Relaxed surfaces of CuAlTe2 (I-42d)

Miller indices refer to the conventional cell with roughly a = 6.0 Å, c = 11.8 Å. A slab's termination, or an adsorbate's site, needn't be the most stable one. Unless it was free, the lattice is the bulk crystal's, which may come from another functional.

A (110) slab (4 Al, 4 Cu and 8 Te atoms), relaxed in r2SCAN with the first 8 atoms held:
16
Lattice="7.3682 0 0 -2.4151 6.9612 0 0 0 20.7369" pbc="T T F"
Al 0 0 9.301
Te 0.035 2.639 9.266
Cu 2.477 3.481 9.301
Te 2.472 6.063 9.335
Cu 3.684 0 11.436
Te 3.679 2.582 11.402
Al -1.208 3.481 11.436
Te -1.172 6.119 11.471
Te 3.546 2.835 6.957
Te -1.262 6.188 7.08
Al 3.319 0.486 7.803
Cu 5.717 3.752 7.769
Al 2.112 3.967 12.933
Cu 6.924 0.271 12.967
Te -0.054 2.708 13.657
Te 2.338 6.315 13.78

A (110) slab with H added as an adsorbate (4 Al, 4 Cu, 1 H and 8 Te atoms, net moment 0.8 μB), relaxed in r2SCAN with the first 8 atoms held:
17
Lattice="7.3682 0 0 -2.4151 6.9612 0 0 0 20.7369" pbc="T T F"
Te 3.546 2.835 5.707
Te -1.262 6.188 5.83
Cu 5.717 3.752 6.519
Al 3.319 0.486 6.553
Te 0.035 2.639 8.016
Al 0 0 8.051
Cu 2.477 3.481 8.051
Te 2.472 6.063 8.085
Te 3.674 2.606 10.132
Te -1.145 6.125 10.213
Al -1.175 3.424 10.259
Cu 1.348 6.957 10.26
Cu 7.049 0.31 11.807
Te 2.492 6.112 12.34
Al 2.519 3.487 12.375
Te -0.055 2.73 12.496
H 3.246 2.842 13.617

A (110) slab with H added as an adsorbate (4 Al, 4 Cu, 1 H and 8 Te atoms, net moment 0.7 μB), relaxed in r2SCAN with the first 8 atoms held:
17
Lattice="7.3682 0 0 -2.4151 6.9612 0 0 0 20.7369" pbc="T T F"
Te 3.546 2.835 5.707
Te -1.262 6.188 5.83
Cu 5.717 3.752 6.519
Al 3.319 0.486 6.553
Te 0.035 2.639 8.016
Al 0 0 8.051
Cu 2.477 3.481 8.051
Te 2.472 6.063 8.085
Te 3.832 2.735 10.144
H 0.88 4.263 10.241
Cu 3.776 0.133 10.287
Te -1.182 6.289 10.259
Al -0.819 3.617 10.384
Al 1.92 3.952 11.489
Cu 6.927 0.414 11.778
Te 2.371 6.292 12.505
Te -0.079 2.721 12.743

A (110) slab with H added as an adsorbate (4 Al, 4 Cu, 1 H and 8 Te atoms, net moment 0.3 μB), relaxed in r2SCAN with the first 8 atoms held:
17
Lattice="7.3682 0 0 -2.4151 6.9612 0 0 0 20.7369" pbc="T T F"
Te 3.546 2.835 5.707
Te -1.262 6.188 5.83
Cu 5.717 3.752 6.519
Al 3.319 0.486 6.553
Te 0.035 2.639 8.016
Al 0 0 8.051
Cu 2.477 3.481 8.051
Te 2.472 6.063 8.085
Te 3.61 2.4 10.196
Al 6.089 3.37 10.254
H 1.243 4.752 10.287
Te -1.314 6.068 10.264
Cu 1.306 6.436 10.493
Al 2.008 4.008 11.577
Cu 6.916 0.309 11.838
Te -0.112 2.728 12.5
Te 2.494 6.194 12.832

A (110) slab with H added as an adsorbate (4 Al, 4 Cu, 1 H and 8 Te atoms, net moment 1 μB), relaxed in r2SCAN with the first 8 atoms held:
17
Lattice="7.3682 0 0 -2.4151 6.9612 0 0 0 20.7369" pbc="T T F"
Te 3.546 2.835 5.707
Te -1.262 6.188 5.83
Cu 5.717 3.752 6.519
Al 3.319 0.486 6.553
Te 0.035 2.639 8.016
Al 0 0 8.051
Cu 2.477 3.481 8.051
Te 2.472 6.063 8.085
Te 3.68 2.674 10.19
Al -1.181 3.56 10.208
Te -1.048 6.208 10.199
H 5.846 0.731 10.322
Cu 4.34 0.083 10.468
Cu 6.79 0.296 11.54
Al 2.117 3.966 11.804
Te -0.068 2.728 12.435
Te 2.464 6.198 12.89

A (110) slab with CO added as an adsorbate (4 Al, 1 C, 4 Cu, 1 O and 8 Te atoms), relaxed in r2SCAN with the first 8 atoms held:
18
Lattice="7.3682 0 0 -2.4151 6.9612 0 0 0 20.7369" pbc="T T F"
Te 3.546 2.835 5.707
Te -1.262 6.188 5.83
Cu 5.717 3.752 6.519
Al 3.319 0.486 6.553
Te 0.035 2.639 8.016
Al 0 0 8.051
Cu 2.477 3.481 8.051
Te 2.472 6.063 8.085
Te 3.675 2.521 10.165
Al 6.137 3.478 10.187
Te -1.18 6.129 10.218
Cu 1.359 6.74 10.358
Al 2.135 4.04 11.613
Cu 0.058 0.082 12.346
Te -0.007 2.761 12.376
Te 2.527 6.315 12.595
C -1.446 6.55 13.865
O -0.996 6.239 14.859

A (110) slab with CO added as an adsorbate (4 Al, 1 C, 4 Cu, 1 O and 8 Te atoms), relaxed in r2SCAN with the first 8 atoms held:
18
Lattice="7.3682 0 0 -2.4151 6.9612 0 0 0 20.7369" pbc="T T F"
Te 3.546 2.835 5.707
Te -1.262 6.188 5.83
Cu 5.717 3.752 6.519
Al 3.319 0.486 6.553
Te 0.035 2.639 8.016
Al 0 0 8.051
Cu 2.477 3.481 8.051
Te 2.472 6.063 8.085
Te 3.678 2.569 10.142
Al -1.207 3.49 10.197
Te -1.148 6.139 10.216
Cu 1.372 6.908 10.301
Cu 6.913 0.199 11.743
Al 2.23 3.761 11.962
Te -0.104 2.649 12.424
Te 2.345 6.227 12.598
C 3.193 3.058 13.659
O 3.732 2.811 14.619

A (110) slab (4 Al, 4 Cu and 8 Te atoms), relaxed in r2SCAN with the first 8 atoms held:
16
Lattice="7.3682 0 0 -2.4151 6.9612 0 0 0 20.7369" pbc="T T F"
Te 3.546 2.835 5.707
Te -1.262 6.188 5.83
Cu 5.717 3.752 6.519
Al 3.319 0.486 6.553
Te 0.035 2.639 8.016
Al 0 0 8.051
Cu 2.477 3.481 8.051
Te 2.472 6.063 8.085
Te 3.668 2.511 10.16
Al 6.123 3.475 10.188
Te -1.159 6.125 10.208
Cu 1.394 6.727 10.385
Al 2.115 4.022 11.599
Cu 6.986 0.309 11.742
Te -0.035 2.757 12.391
Te 2.47 6.274 12.672

A (110) slab (4 Al, 4 Cu and 8 Te atoms), relaxed in HSE06+D4 with the first 8 atoms held:
16
Lattice="7.3682 0 0 -2.4151 6.9612 0 0 0 20.7369" pbc="T T F"
Te 3.546 2.835 5.707
Te -1.262 6.188 5.83
Cu 5.717 3.752 6.519
Al 3.319 0.486 6.553
Te 0.035 2.639 8.016
Al 0 0 8.051
Cu 2.477 3.481 8.051
Te 2.472 6.063 8.085
Te 3.689 2.514 10.141
Al 6.12 3.486 10.145
Te -1.162 6.105 10.166
Cu 1.372 6.766 10.34
Al 2.126 3.979 11.571
Cu 6.966 0.279 11.692
Te -0.039 2.757 12.318
Te 2.44 6.227 12.617

A (110) slab with H added as an adsorbate (4 Al, 4 Cu, 1 H and 8 Te atoms, net moment 1 μB), relaxed in HSE06+D4 with the first 8 atoms held:
17
Lattice="7.3682 0 0 -2.4151 6.9612 0 0 0 20.7369" pbc="T T F"
Te 3.546 2.835 5.707
Te -1.262 6.188 5.83
Cu 5.717 3.752 6.519
Al 3.319 0.486 6.553
Te 0.035 2.639 8.016
Al 0 0 8.051
Cu 2.477 3.481 8.051
Te 2.472 6.063 8.085
Te 3.691 2.603 10.108
Al -1.176 3.424 10.21
Te -1.153 6.1 10.178
Cu 1.337 6.951 10.222
Cu 7.061 0.3 11.767
Te 2.523 6.027 12.227
Al 2.495 3.408 12.326
Te -0.071 2.736 12.438
H 3.211 2.776 13.582
